Relaxed point defects in Ti3GeO8 (C222)

Each is one defect in a periodic cell, named by the atoms that it adds and removes. Nearby atoms may have rearranged, and its site needn't be the most stable one. Unless it was free, the lattice is the bulk crystal's, which may come from another functional.

One O vacancy (Ge6O47Ti18, charge +2), loosely relaxed in r2SCAN:
71
Lattice="0 -9.5649 0 0 0 -10.5933 7.9446 -4.7824 -5.2967" pbc="T T T"
Ti 6.473 -12.035 -14.737
O 6.596 -4.419 -14.561
O 6.849 -10.266 -14.336
O 5.417 -12.415 -13.178
O 7.944 -7.549 -13.242
O 5.299 -6.647 -13.211
Ge 5.34 -4.748 -13.201
O 4 -4.364 -11.953
Ti 4.008 -11.932 -11.914
O 3.955 -9.943 -11.916
O 6.637 -9.101 -11.92
O 6.625 -5.153 -11.912
Ti 6.614 -7.132 -11.844
O 7.914 -12.382 -10.636
O 5.296 -11.503 -10.57
Ti 5.293 -9.54 -10.571
O 0.028 -7.602 -10.559
O 5.278 -7.574 -10.573
O 2.649 -6.72 -10.617
O 7.937 -6.736 -10.552
Ti 2.653 -4.758 -10.617
O 2.663 -2.792 -10.619
Ti 6.612 -11.951 -9.264
O 1.318 -9.936 -9.275
Ti 3.937 -7.149 -9.278
O 3.994 -5.16 -9.272
O 1.322 -4.317 -9.252
Ti 1.331 -2.349 -9.346
O 6.611 -9.948 -9.214
O 3.945 -9.143 -9.234
O 6.623 -4.387 -9.222
Ge 2.602 -9.53 -7.991
O 2.52 -7.63 -8.014
Ge 5.281 -4.792 -7.954
O 2.648 -1.865 -7.976
O 5.28 -12.451 -7.934
O 5.254 -6.702 -7.918
Ge 0.007 -4.589 -7.938
O 1.118 -5.463 -6.827
O 3.936 -9.897 -6.655
O 3.893 -4.408 -6.699
Ti 3.891 -2.433 -6.708
O 1.353 -9.202 -6.623
O 6.665 -9.205 -6.587
Ti 6.615 -7.172 -6.641
O 6.567 -5.171 -6.637
Ti 1.477 -7.249 -6.449
Ti 5.216 -9.553 -5.408
O 5.221 -11.533 -5.335
Ti -0.001 -9.562 -5.26
O 5.331 -7.626 -5.268
O 2.726 -6.759 -5.256
O 2.615 -2.847 -5.326
Ti 2.72 -4.774 -5.196
O 1.378 -9.954 -3.956
O 1.281 -4.424 -4.005
Ti 1.329 -2.387 -3.956
O 4.054 -9.193 -3.897
Ti 4.057 -7.215 -3.888
O 4.007 -5.118 -3.945
O 2.672 -7.672 -2.654
O 0.004 -6.7 -2.651
O 2.692 -1.919 -2.675
Ge 2.667 -9.576 -2.64
Ge 0.001 -4.796 -2.649
O 0.002 -2.897 -2.648
O 1.327 -9.173 -1.369
O 1.329 -5.166 -1.373
Ti 1.335 -7.172 -1.334
Ti 0.001 -9.564 -0.042
O 0.009 -1.955 -0.043

One Ti vacancy (Ge6O48Ti17, charge -4), loosely relaxed in r2SCAN:
71
Lattice="0 -9.5649 0 0 0 -10.5933 7.9446 -4.7824 -5.2967" pbc="T T T"
O 6.623 -9.88 -14.564
Ti 6.701 -11.921 -14.481
O 6.645 -4.398 -14.52
O 7.899 -11.415 -13.27
O 7.902 -7.61 -13.279
O 5.287 -12.445 -13.233
O 5.283 -6.69 -13.212
Ge 5.288 -4.792 -13.247
O 3.958 -9.955 -11.958
O 6.593 -9.155 -11.966
Ti 6.597 -7.155 -11.887
O 6.574 -5.156 -11.923
O 3.97 -4.392 -11.929
Ti 3.965 -2.388 -11.927
O 7.914 -12.402 -10.56
O 5.276 -11.531 -10.596
Ti -0.001 -9.562 -10.577
Ti 5.302 -9.558 -10.576
O 5.274 -7.621 -10.575
O 7.908 -6.779 -10.567
O 2.639 -6.738 -10.603
Ti 2.647 -4.783 -10.577
O 2.638 -2.824 -10.605
Ti 6.663 -12.009 -9.326
O 1.364 -9.966 -9.276
O 6.651 -9.941 -9.267
O 3.966 -9.246 -9.271
O 1.28 -4.378 -9.279
Ti 3.887 -7.207 -9.183
O 3.946 -5.166 -9.221
O 6.581 -4.412 -9.239
Ti 1.323 -2.39 -9.235
O 2.69 -7.711 -7.971
Ge 5.303 -4.768 -7.95
O 2.687 -1.951 -7.98
O 5.306 -12.434 -7.916
Ge 2.645 -9.551 -7.921
O 5.303 -6.681 -7.936
Ge 0.002 -4.791 -7.921
O 4.001 -9.97 -6.674
O 1.364 -9.548 -6.65
O 6.635 -9.172 -6.659
O 1.288 -4.799 -6.656
Ti 6.627 -7.174 -6.63
O 6.619 -5.17 -6.631
O 4.016 -4.404 -6.627
Ti 3.995 -2.407 -6.591
Ti 0.113 -9.446 -5.418
Ti 2.53 -4.897 -5.419
O 5.315 -11.506 -5.278
Ti 5.287 -9.568 -5.279
O 5.315 -7.596 -5.298
O 2.671 -6.725 -5.259
O 2.681 -2.784 -5.27
O 3.935 -9.188 -3.974
Ti 3.926 -7.117 -4.029
Ti 1.322 -2.389 -4.041
O 1.317 -9.956 -3.925
O 4.01 -5.149 -3.944
O 1.325 -4.387 -3.929
Ge 2.642 -9.57 -2.665
Ge 0.002 -4.776 -2.664
O 2.644 -7.661 -2.64
O 0.003 -6.685 -2.641
O 0.007 -2.869 -2.639
O 2.64 -1.912 -2.641
O 1.345 -9.175 -1.342
Ti 1.323 -7.173 -1.332
O 1.303 -5.171 -1.343
O 0.004 -7.607 -0.01
O 0.011 -1.956 -0.014

One Ti vacancy (Ge6O48Ti17, charge -3, atomic moments summing to 0.8 μB), loosely relaxed in r2SCAN:
71
Lattice="0 -9.5649 0 0 0 -10.5933 7.9446 -4.7824 -5.2967" pbc="T T T"
Ti 7.937 -4.778 -15.883
O 6.624 -9.876 -14.566
Ti 6.699 -11.923 -14.488
O 6.643 -4.395 -14.52
O 7.903 -11.411 -13.275
O 7.901 -7.611 -13.28
O 5.287 -12.44 -13.235
Ge 7.944 -9.571 -13.231
O 5.289 -6.679 -13.209
Ge 5.292 -4.783 -13.25
O 3.967 -9.951 -11.96
O 6.612 -9.163 -11.956
Ti 6.602 -7.155 -11.886
O 6.602 -5.135 -11.934
O 3.983 -4.393 -11.928
Ti 3.965 -2.386 -11.926
O 7.917 -12.399 -10.555
O 5.276 -11.532 -10.592
Ti 5.301 -9.561 -10.575
O 5.279 -7.621 -10.583
O 7.906 -6.773 -10.561
O 2.639 -6.739 -10.604
Ti 2.655 -4.784 -10.586
O 2.635 -2.825 -10.607
Ti 6.66 -12.006 -9.32
O 1.351 -9.956 -9.266
O 6.65 -9.938 -9.266
O 3.965 -9.25 -9.27
O 1.292 -4.387 -9.268
Ti 3.889 -7.205 -9.188
O 3.947 -5.165 -9.223
O 6.58 -4.416 -9.24
Ti 1.323 -2.39 -9.236
Ge 7.941 -9.562 -7.954
O 2.688 -7.717 -7.973
Ge 5.299 -4.78 -7.953
O 2.69 -1.953 -7.985
O 5.304 -12.447 -7.911
O 7.943 -11.468 -7.936
Ge 2.647 -9.556 -7.934
O 5.303 -6.688 -7.938
O 3.978 -9.963 -6.661
O 1.361 -9.568 -6.651
O 6.623 -9.177 -6.663
Ti 6.626 -7.175 -6.629
O 6.608 -5.168 -6.631
O 1.282 -4.783 -6.65
O 3.989 -4.424 -6.639
Ti 3.987 -2.407 -6.591
Ti 0.091 -9.437 -5.392
Ti 2.553 -4.907 -5.392
O 5.312 -11.505 -5.287
Ti 5.288 -9.564 -5.276
O 5.317 -7.596 -5.293
O 2.674 -6.728 -5.259
O 2.682 -2.789 -5.265
O 3.936 -9.189 -3.973
Ti 3.93 -7.12 -4.023
Ti 1.322 -2.389 -4.039
O 1.331 -9.938 -3.944
O 4.01 -5.145 -3.943
O 1.312 -4.404 -3.944
Ge 2.65 -9.563 -2.659
O 2.649 -7.658 -2.637
O 0.012 -2.874 -2.64
O 2.634 -1.903 -2.642
O 1.342 -9.18 -1.347
Ti 1.324 -7.172 -1.332
O 1.303 -5.164 -1.346
O 0.004 -7.607 -0.014
O 0.012 -1.955 -0.015

One Ge vacancy (Ge5O48Ti18, charge -4), loosely relaxed in r2SCAN:
71
Lattice="0 -9.5649 0 0 0 -10.5933 7.9446 -4.7824 -5.2967" pbc="T T T"
Ti 6.64 -11.961 -14.562
O 6.593 -4.413 -14.55
O 6.633 -9.978 -14.521
O 7.922 -7.654 -13.296
O 5.307 -6.688 -13.262
O 5.307 -12.442 -13.224
O 7.922 -11.477 -13.193
Ge 5.281 -4.784 -13.243
O 6.642 -9.154 -11.953
O 3.976 -4.382 -11.956
O 3.959 -9.949 -11.948
Ti 6.639 -7.171 -11.927
O 6.599 -5.154 -11.942
Ti 3.97 -2.397 -11.903
O 5.257 -11.513 -10.566
Ti 5.27 -9.504 -10.563
O 0.04 -7.621 -10.565
O 5.341 -7.548 -10.65
O 2.681 -6.743 -10.64
O 2.615 -2.824 -10.642
Ti 0.029 -0.065 -10.559
O 7.899 -12.327 -10.542
Ti 2.648 -4.783 -10.518
Ti 6.601 -11.953 -9.266
O 1.282 -10.046 -9.304
O 4.026 -9.082 -9.296
O 4.016 -5.081 -9.282
O 1.275 -4.483 -9.288
O 6.642 -9.938 -9.246
Ti 3.918 -7.262 -9.213
O 6.601 -4.371 -9.233
Ti 1.379 -2.3 -9.216
O 7.933 -7.662 -7.966
O 5.318 -6.697 -7.995
O 5.321 -12.438 -7.892
O 7.935 -11.473 -7.927
O 2.648 -7.193 -7.947
Ge 0.002 -4.783 -7.946
Ge 5.295 -4.786 -7.945
O 2.65 -2.376 -7.949
Ti 3.918 -11.874 -6.681
Ti 1.377 -7.259 -6.681
O 6.608 -5.196 -6.665
O 4.011 -10.053 -6.583
O 6.646 -9.199 -6.64
O 1.28 -9.081 -6.591
Ti 6.602 -7.181 -6.631
O 1.282 -5.083 -6.612
O 4.021 -4.486 -6.606
O 7.891 -6.803 -5.35
Ti 2.648 -4.784 -5.374
O 5.346 -11.587 -5.25
Ti 5.269 -9.632 -5.332
Ti 0.029 -9.499 -5.333
O 5.254 -7.623 -5.329
O 2.616 -6.746 -5.253
O 2.679 -2.822 -5.254
O 0.038 -1.945 -5.325
Ti 3.97 -7.171 -3.995
Ti 1.325 -2.395 -3.995
O 1.336 -9.947 -3.943
O 3.96 -9.183 -3.943
O 3.972 -5.186 -3.936
O 1.322 -4.38 -3.939
Ge 0.016 -4.785 -2.65
Ge 2.648 -9.564 -2.649
O 2.649 -7.662 -2.648
O 2.647 -1.903 -2.65
O 1.337 -9.182 -1.356
O 1.324 -5.185 -1.365
Ti 1.328 -7.17 -1.309

One interstitial Ti atom (Ge6O48Ti19, charge +4), loosely relaxed in r2SCAN:
73
Lattice="0 -9.5649 0 0 0 -10.5933 7.9446 -4.7824 -5.2967" pbc="T T T"
Ti 6.641 -11.966 -14.564
O 6.565 -9.932 -14.596
O 6.676 -4.384 -14.536
O 5.319 -12.438 -13.255
Ge 7.761 -9.547 -13.285
O 7.896 -7.69 -13.347
O 5.318 -6.69 -13.274
O 7.898 -11.398 -13.203
Ge 5.378 -4.779 -13.248
Ti 3.987 -11.917 -11.962
O 3.983 -9.936 -11.987
Ti 6.662 -7.143 -11.953
O 6.661 -5.169 -11.971
O 4.05 -4.406 -11.969
O 6.638 -9.159 -11.911
Ti 2.627 -4.779 -10.897
O 2.696 -6.692 -10.685
O 2.583 -2.849 -10.697
O 7.911 -12.341 -10.599
O 5.226 -11.506 -10.566
Ti 5.279 -9.554 -10.627
O 0.056 -7.603 -10.563
O 5.332 -7.558 -10.635
Ti 4.029 -7.139 -9.385
Ti 1.271 -2.358 -9.384
Ti 6.583 -11.928 -9.283
O 6.581 -9.953 -9.26
O 3.946 -9.055 -9.273
O 1.288 -4.503 -9.299
O 6.603 -4.377 -9.319
O 3.917 -5.057 -9.215
O 1.478 -10.073 -9.135
O 7.919 -11.476 -7.953
Ge 7.861 -9.566 -7.98
Ge 2.651 -9.289 -7.966
O 7.931 -7.658 -7.962
O 2.648 -7.443 -7.967
O 5.344 -6.617 -8.025
Ti 2.649 -4.451 -7.965
O 2.654 -2.64 -7.969
O 5.35 -12.474 -7.876
Ge 5.482 -4.767 -7.945
O 3.825 -10.072 -6.797
O 6.563 -9.169 -6.694
O 1.359 -9.06 -6.654
Ti 6.604 -7.184 -6.667
O 1.38 -5.059 -6.722
Ti 4.035 -11.922 -6.55
Ti 1.271 -7.14 -6.558
O 6.681 -5.152 -6.635
O 4.01 -4.509 -6.635
O 5.239 -7.601 -5.369
O 0.068 -1.94 -5.363
O 5.324 -11.517 -5.306
Ti 0.019 -9.553 -5.308
Ti 5.277 -9.537 -5.313
O 7.908 -6.735 -5.315
O 2.597 -6.692 -5.249
O 2.709 -2.852 -5.241
Ti 2.666 -4.779 -5.034
O 3.915 -9.179 -4.024
Ti 3.987 -7.196 -3.966
O 1.244 -4.41 -3.961
Ti 1.312 -2.356 -3.975
O 1.31 -9.938 -3.942
O 4.036 -5.14 -3.912
Ge 2.648 -9.562 -2.668
O 2.648 -7.668 -2.668
O 2.65 -1.892 -2.672
Ti 1.309 -7.201 -1.375
O 1.258 -5.148 -1.426
O 1.382 -9.184 -1.309
Ti 0.02 -9.541 -0.023

One interstitial Ti atom (Ge6O48Ti19, charge +3, atomic moments summing to 0.9 μB), loosely relaxed in r2SCAN:
73
Lattice="0 -9.5649 0 0 0 -10.5933 7.9446 -4.7824 -5.2967" pbc="T T T"
Ti 6.621 -11.958 -14.587
O 6.553 -9.933 -14.584
O 6.648 -4.385 -14.556
O 5.315 -12.443 -13.252
Ge 7.776 -9.559 -13.3
O 7.917 -7.698 -13.319
O 5.326 -6.696 -13.279
O 7.897 -11.412 -13.2
Ge 5.376 -4.782 -13.244
Ti 3.986 -11.93 -11.96
O 3.984 -9.941 -11.988
Ti 6.661 -7.156 -11.95
O 6.669 -5.176 -11.979
O 6.645 -9.17 -11.913
O 4.059 -4.414 -11.949
Ti 2.615 -4.786 -10.874
O 2.697 -6.698 -10.679
O 2.6 -2.853 -10.694
O 7.917 -12.348 -10.597
O 5.234 -11.508 -10.571
Ti 0.033 -9.558 -10.593
Ti 5.279 -9.553 -10.63
O 0.048 -7.597 -10.568
O 5.323 -7.565 -10.636
Ti 4.022 -7.139 -9.358
Ti 1.307 -2.371 -9.354
Ti 6.582 -11.937 -9.281
O 6.575 -9.956 -9.253
O 3.942 -9.067 -9.28
O 1.267 -4.525 -9.327
O 6.591 -4.387 -9.322
O 1.439 -10.015 -9.158
O 3.902 -5.046 -9.19
O 7.921 -11.481 -7.953
Ge 7.867 -9.569 -7.984
Ge 2.649 -9.322 -7.965
O 7.936 -7.663 -7.963
O 2.648 -7.475 -7.965
O 5.343 -6.631 -8.028
Ti 2.646 -4.342 -7.964
O 2.66 -2.453 -7.976
O 5.345 -12.477 -7.891
Ge 5.464 -4.776 -7.93
O 3.858 -10.013 -6.772
O 6.59 -9.171 -6.677
O 6.695 -5.157 -6.652
O 1.395 -5.053 -6.741
Ti 3.998 -11.933 -6.587
O 1.358 -9.071 -6.649
Ti 6.622 -7.175 -6.644
Ti 1.276 -7.143 -6.577
O 4.034 -4.522 -6.609
O 5.24 -7.597 -5.37
O 0.056 -1.943 -5.352
O 5.323 -11.502 -5.305
Ti 0.014 -9.553 -5.304
Ti 5.266 -9.552 -5.339
O 2.598 -6.699 -5.252
O 7.901 -6.723 -5.314
O 2.686 -2.859 -5.255
Ti 2.682 -4.788 -5.053
O 3.917 -9.176 -4.018
Ti 3.99 -7.205 -3.974
O 1.238 -4.417 -3.98
Ti 1.312 -2.367 -3.979
O 1.308 -9.943 -3.941
O 4.017 -5.145 -3.89
Ge 2.648 -9.567 -2.669
O 2.65 -7.672 -2.667
O 2.653 -1.9 -2.676
Ti 1.308 -7.209 -1.369
O 1.281 -5.154 -1.447
O 1.382 -9.184 -1.315

One interstitial Ge atom (Ge7O48Ti18, charge +4), loosely relaxed in r2SCAN:
73
Lattice="0 -9.5649 0 0 0 -10.5933 7.9446 -4.7824 -5.2967" pbc="T T T"
O 6.585 -9.942 -14.582
Ti 6.638 -11.977 -14.54
O 6.674 -4.397 -14.515
Ge 7.784 -9.563 -13.267
O 7.889 -7.7 -13.339
O 5.314 -6.702 -13.256
O 5.311 -12.453 -13.236
O 7.891 -11.42 -13.168
Ge 5.378 -4.792 -13.225
O 3.988 -9.95 -11.97
O 6.664 -5.183 -11.953
Ti 3.981 -11.934 -11.936
O 6.658 -9.175 -11.889
Ti 6.661 -7.159 -11.937
O 4.053 -4.427 -11.94
Ti 2.622 -4.791 -10.878
O 2.703 -6.7 -10.663
O 2.579 -2.866 -10.674
O 7.914 -12.352 -10.57
Ti 5.288 -9.562 -10.614
O 5.327 -7.568 -10.619
O 5.227 -11.515 -10.548
O 0.054 -7.613 -10.542
Ti 4.026 -7.16 -9.356
Ti 1.278 -2.363 -9.352
Ti 6.581 -11.938 -9.258
O 3.944 -9.07 -9.259
O 6.583 -4.389 -9.302
O 6.575 -9.964 -9.235
O 1.33 -4.539 -9.235
O 1.472 -10.083 -9.118
O 3.87 -5.039 -9.135
Ge 7.863 -9.577 -7.965
O 5.348 -6.634 -8.018
O 7.924 -11.486 -7.93
Ge 2.649 -9.311 -7.948
O 7.937 -7.671 -7.946
O 2.647 -7.474 -7.946
Ge 5.459 -4.778 -7.923
Ge 2.645 -4.447 -7.947
O 2.649 -2.651 -7.947
O 5.351 -12.479 -7.849
O 3.829 -10.082 -6.778
O 1.424 -5.043 -6.758
O 6.566 -9.178 -6.677
Ti 6.607 -7.192 -6.652
O 3.964 -4.542 -6.663
O 1.358 -9.075 -6.633
O 6.661 -5.159 -6.611
Ti 4.022 -11.926 -6.545
Ti 1.273 -7.163 -6.54
O 5.243 -7.612 -5.351
O 5.318 -11.527 -5.285
Ti 0.01 -9.563 -5.282
Ti 5.29 -9.55 -5.292
O 7.916 -6.746 -5.302
O 0.067 -1.95 -5.345
O 2.594 -6.702 -5.229
O 2.715 -2.868 -5.222
Ti 2.671 -4.792 -5.016
O 3.919 -9.195 -4.007
Ti 3.986 -7.216 -3.951
O 1.24 -4.429 -3.956
Ti 1.315 -2.368 -3.962
O 1.307 -9.95 -3.921
O 4.045 -5.149 -3.904
O 2.649 -1.905 -2.651
Ge 2.649 -9.576 -2.65
O 2.65 -7.683 -2.648
Ti 1.31 -7.215 -1.352
O 1.25 -5.152 -1.396
O 1.379 -9.194 -1.292
Ti 0.008 -9.554 -0.008

One interstitial Ge atom (Ge7O48Ti18, charge +2), loosely relaxed in r2SCAN:
73
Lattice="0 -9.5649 0 0 0 -10.5933 7.9446 -4.7824 -5.2967" pbc="T T T"
Ti 6.579 -11.974 -14.591
O 6.576 -4.395 -14.573
O 6.557 -9.981 -14.526
Ge 7.832 -9.609 -13.291
O 5.349 -6.7 -13.265
O 5.283 -12.454 -13.231
O 7.878 -11.481 -13.165
Ge 5.354 -4.787 -13.211
O 6.678 -5.177 -11.97
Ti 3.976 -11.95 -11.914
O 3.961 -9.953 -11.945
O 6.681 -9.182 -11.906
Ti 6.678 -7.173 -11.942
O 4.069 -4.422 -11.875
Ti 2.587 -4.82 -10.815
O 2.697 -6.724 -10.666
O 7.926 -12.354 -10.552
O 5.273 -11.508 -10.584
Ti 0.009 -9.558 -10.574
Ti 5.295 -9.55 -10.625
O 0.025 -7.591 -10.565
O 5.325 -7.574 -10.644
O 2.648 -2.864 -10.577
O 0.023 -1.964 -10.585
Ti 6.571 -11.954 -9.257
O 1.317 -9.89 -9.251
O 3.961 -9.084 -9.274
Ti 4.023 -7.18 -9.319
O 1.254 -4.615 -9.328
O 6.572 -4.397 -9.28
O 6.563 -9.961 -9.219
Ti 1.389 -2.293 -9.238
O 3.851 -5.112 -9.094
Ge 7.89 -9.572 -7.985
O 5.367 -6.696 -8.026
Ge 2.648 -4.271 -7.956
O 0.053 -2.928 -7.981
O 5.246 -12.492 -7.922
O 7.893 -11.486 -7.923
Ge 2.654 -9.392 -7.948
O 2.651 -7.542 -7.95
Ge 5.415 -4.825 -7.902
O 2.665 -1.625 -7.949
O 1.453 -5.109 -6.808
O 6.676 -5.194 -6.652
Ti 3.93 -11.854 -6.65
O 3.981 -9.885 -6.633
O 6.679 -9.178 -6.612
O 1.349 -9.086 -6.617
Ti 1.283 -7.178 -6.588
Ti 6.673 -7.187 -6.606
O 4.033 -4.598 -6.585
O 5.291 -11.534 -5.32
Ti 5.298 -9.552 -5.321
Ti 0.005 -9.546 -5.276
O 5.284 -7.592 -5.328
O 2.657 -2.859 -5.321
O 0.034 -1.94 -5.32
O 2.609 -6.722 -5.236
Ti 2.709 -4.817 -5.085
O 1.34 -9.954 -3.952
O 3.962 -9.171 -3.951
Ti 3.997 -7.221 -3.953
O 1.228 -4.423 -4.028
Ti 1.325 -2.381 -3.987
O 3.969 -5.156 -3.832
Ge 2.651 -9.573 -2.652
O 2.649 -7.671 -2.654
O 0.019 -2.89 -2.668
O 2.65 -1.917 -2.652
O 1.338 -5.161 -1.485
O 1.341 -9.175 -1.351
Ti 1.303 -7.224 -1.355

One interstitial Ge atom (Ge7O48Ti18, charge +3, atomic moments summing to 0.8 μB), loosely relaxed in r2SCAN:
73
Lattice="0 -9.5649 0 0 0 -10.5933 7.9446 -4.7824 -5.2967" pbc="T T T"
Ti 6.619 -11.96 -14.558
O 6.611 -4.381 -14.558
O 6.596 -9.957 -14.544
Ge 7.815 -9.58 -13.26
O 5.332 -6.693 -13.264
O 5.305 -12.444 -13.227
O 7.91 -11.453 -13.164
Ge 5.369 -4.782 -13.226
O 6.667 -5.178 -11.964
Ti 3.981 -11.936 -11.924
O 3.964 -9.953 -11.947
O 6.67 -9.173 -11.894
Ti 6.65 -7.165 -11.928
O 4.067 -4.422 -11.909
Ti 2.625 -4.806 -10.849
O 5.272 -11.517 -10.58
Ti 5.291 -9.561 -10.612
O 0.035 -7.587 -10.561
O 5.304 -7.585 -10.626
O 2.689 -6.713 -10.645
O 2.627 -2.861 -10.602
Ti 6.598 -11.946 -9.27
O 1.336 -9.933 -9.254
O 3.951 -9.132 -9.26
Ti 3.992 -7.215 -9.31
O 1.305 -4.54 -9.27
O 6.581 -4.389 -9.295
Ti 1.303 -2.295 -9.315
O 6.577 -9.961 -9.226
O 3.857 -5.08 -9.113
Ge 7.879 -9.567 -7.97
O 5.337 -6.67 -8.026
Ge 2.648 -4.342 -7.955
O 0.019 -2.911 -7.993
O 5.28 -12.474 -7.906
O 7.912 -11.478 -7.926
Ge 2.651 -9.504 -7.948
O 2.651 -7.604 -7.949
Ge 5.431 -4.796 -7.935
O 2.651 -1.824 -7.943
O 1.446 -5.075 -6.788
Ti 4.005 -11.855 -6.582
O 3.969 -9.929 -6.641
O 6.643 -9.165 -6.632
O 1.356 -9.131 -6.632
Ti 1.312 -7.211 -6.592
Ti 6.631 -7.177 -6.639
O 6.645 -5.174 -6.645
O 3.989 -4.531 -6.637
O 5.314 -11.52 -5.29
Ti 0.01 -9.56 -5.289
Ti 5.305 -9.53 -5.3
O 0 -7.584 -5.271
O 5.271 -7.587 -5.335
O 2.617 -6.71 -5.256
O 7.937 -6.736 -5.312
O 2.678 -2.858 -5.293
O 0.033 -1.951 -5.322
Ti 2.677 -4.802 -5.051
O 1.338 -9.954 -3.95
O 3.962 -9.168 -3.953
Ti 3.994 -7.211 -3.955
O 1.234 -4.425 -3.992
Ti 1.32 -2.369 -3.977
O 4.002 -5.141 -3.872
Ge 2.651 -9.569 -2.652
O 2.651 -7.665 -2.652
O -0.001 -2.881 -2.669
O 2.65 -1.911 -2.651
O 1.341 -9.171 -1.351
Ti 1.31 -7.212 -1.355
O 1.305 -5.145 -1.439
Ti 0.001 -9.533 -0.005

O in place of one Ti atom (Ge6O49Ti17, charge +2), loosely relaxed in r2SCAN:
72
Lattice="0 -9.5649 0 0 0 -10.5933 7.9446 -4.7824 -5.2967" pbc="T T T"
O 6.633 -9.875 -14.582
O 6.585 -4.431 -14.552
Ti 6.663 -11.958 -14.525
O 5.251 -12.46 -13.285
Ge 7.943 -9.583 -13.258
Ge 5.259 -4.792 -13.287
O 7.842 -11.426 -13.247
O 7.932 -7.634 -13.249
O 5.297 -6.714 -13.224
O 6.611 -9.178 -11.97
O 6.591 -5.157 -11.956
O 3.97 -4.417 -11.975
Ti 3.996 -11.968 -11.91
O 3.959 -9.953 -11.925
Ti 6.61 -7.203 -11.879
O 5.402 -11.542 -10.653
Ti 5.301 -9.551 -10.59
O 0.004 -7.624 -10.587
O 5.283 -7.618 -10.593
O 2.639 -6.731 -10.602
Ti 2.654 -4.774 -10.603
O 2.673 -2.817 -10.588
O 7.92 -6.793 -10.549
O 1.329 -9.949 -9.259
O 3.953 -9.249 -9.267
O 4 -5.139 -9.262
O 1.301 -4.407 -9.266
O 6.656 -4.302 -9.307
Ti 1.323 -2.399 -9.262
Ti 6.564 -11.938 -9.194
O 6.65 -9.931 -9.248
Ti 3.907 -7.174 -9.222
O 5.278 -12.406 -7.957
Ge 2.628 -9.547 -7.958
O 2.7 -7.702 -7.967
O 5.319 -6.667 -7.974
Ge 5.324 -4.771 -7.998
O 2.67 -1.937 -7.974
O 7.906 -11.46 -7.895
Ge 7.936 -9.559 -7.925
O 7.942 -7.663 -7.909
O 1.343 -9.568 -6.651
O 6.616 -5.146 -6.687
O 4.008 -4.387 -6.662
Ti 3.972 -11.929 -6.604
O 3.935 -9.933 -6.648
O 6.6 -9.178 -6.643
Ti 6.579 -7.161 -6.61
O 1.281 -4.785 -6.645
O 1.299 -7.069 -5.913
Ti 2.589 -4.677 -5.392
Ti 0.078 -0.106 -5.399
O 5.303 -11.504 -5.314
Ti 5.28 -9.568 -5.29
O 5.2 -7.583 -5.331
O 2.47 -6.768 -5.314
O 7.905 -6.755 -5.284
Ti 7.929 -4.798 -5.305
O 2.668 -2.785 -5.26
O 0.439 -7.625 -5.045
O 3.939 -5.257 -4.006
O 1.33 -9.982 -3.922
O 3.944 -9.201 -3.928
Ti 4.013 -7.195 -3.873
O 1.322 -4.413 -3.926
Ti 1.317 -2.406 -3.897
Ge 2.639 -9.576 -2.627
O 2.627 -7.665 -2.645
O 2.643 -1.916 -2.614
O 1.34 -9.198 -1.331
Ti 1.314 -7.177 -1.3
O 1.293 -5.153 -1.332

O in place of one Ti atom (Ge6O49Ti17, charge -2), loosely relaxed in r2SCAN:
72
Lattice="0 -9.5649 0 0 0 -10.5933 7.9446 -4.7824 -5.2967" pbc="T T T"
Ti 6.612 -11.983 -14.61
O 6.664 -10.033 -14.453
O 6.652 -4.397 -14.522
O 7.881 -7.586 -13.293
O 5.384 -12.427 -13.182
O 5.277 -6.681 -13.181
Ge 5.308 -4.789 -13.226
Ti 3.987 -11.94 -11.921
O 3.942 -9.934 -11.897
O 6.594 -9.156 -11.926
Ti 6.635 -7.116 -11.893
O 6.615 -5.156 -11.923
O 4.002 -4.374 -11.913
O 7.883 -12.419 -10.551
Ti 5.321 -9.556 -10.564
O 5.262 -7.575 -10.565
O 2.643 -6.727 -10.616
Ti 2.64 -4.762 -10.609
O 2.636 -2.807 -10.627
O 5.257 -11.496 -10.548
O 7.898 -6.79 -10.533
Ti 6.649 -12.02 -9.297
O 1.342 -9.988 -9.262
Ti 3.966 -7.148 -9.305
O 1.293 -4.343 -9.284
Ti 1.326 -2.386 -9.292
O 6.61 -9.92 -9.221
O 3.924 -9.09 -9.156
O 3.933 -5.166 -9.217
O 6.557 -4.425 -9.229
O 2.388 -7.727 -8.078
O 0.272 -6.61 -8.137
O 2.722 -1.97 -8.01
O 5.321 -12.446 -7.882
Ge 2.612 -9.638 -7.897
Ge 7.938 -9.557 -7.945
O 7.921 -7.655 -7.927
O 5.22 -6.703 -7.895
Ge 5.288 -4.777 -7.929
Ge 0.037 -4.694 -7.909
O 1.248 -7.234 -7.302
O 4.015 -9.971 -6.644
O 1.409 -9.642 -6.572
O 6.66 -9.195 -6.595
Ti 6.612 -7.187 -6.626
O 6.602 -5.192 -6.625
O 1.269 -4.749 -6.616
O 3.992 -4.405 -6.62
Ti 3.96 -2.441 -6.602
Ti 0.124 -9.464 -5.362
Ti 2.527 -4.887 -5.376
O 7.928 -12.401 -5.341
O 5.311 -11.55 -5.26
Ti 5.273 -9.564 -5.268
O 5.34 -7.628 -5.251
O 2.713 -6.714 -5.263
O 2.678 -2.776 -5.256
Ti 3.94 -7.104 -4.001
Ti 1.327 -2.393 -4.012
O 1.308 -9.964 -3.875
O 3.971 -9.204 -3.936
O 4.027 -5.133 -3.926
O 1.324 -4.384 -3.901
Ge 2.657 -9.573 -2.648
O 2.642 -7.666 -2.645
O 0.007 -6.679 -2.648
O 2.688 -1.913 -2.64
Ti 1.323 -7.173 -1.356
O 1.354 -9.179 -1.326
O 1.31 -5.168 -1.342
O 0.015 -1.967 -0.032
Ti 0.01 -0.014 -0.016
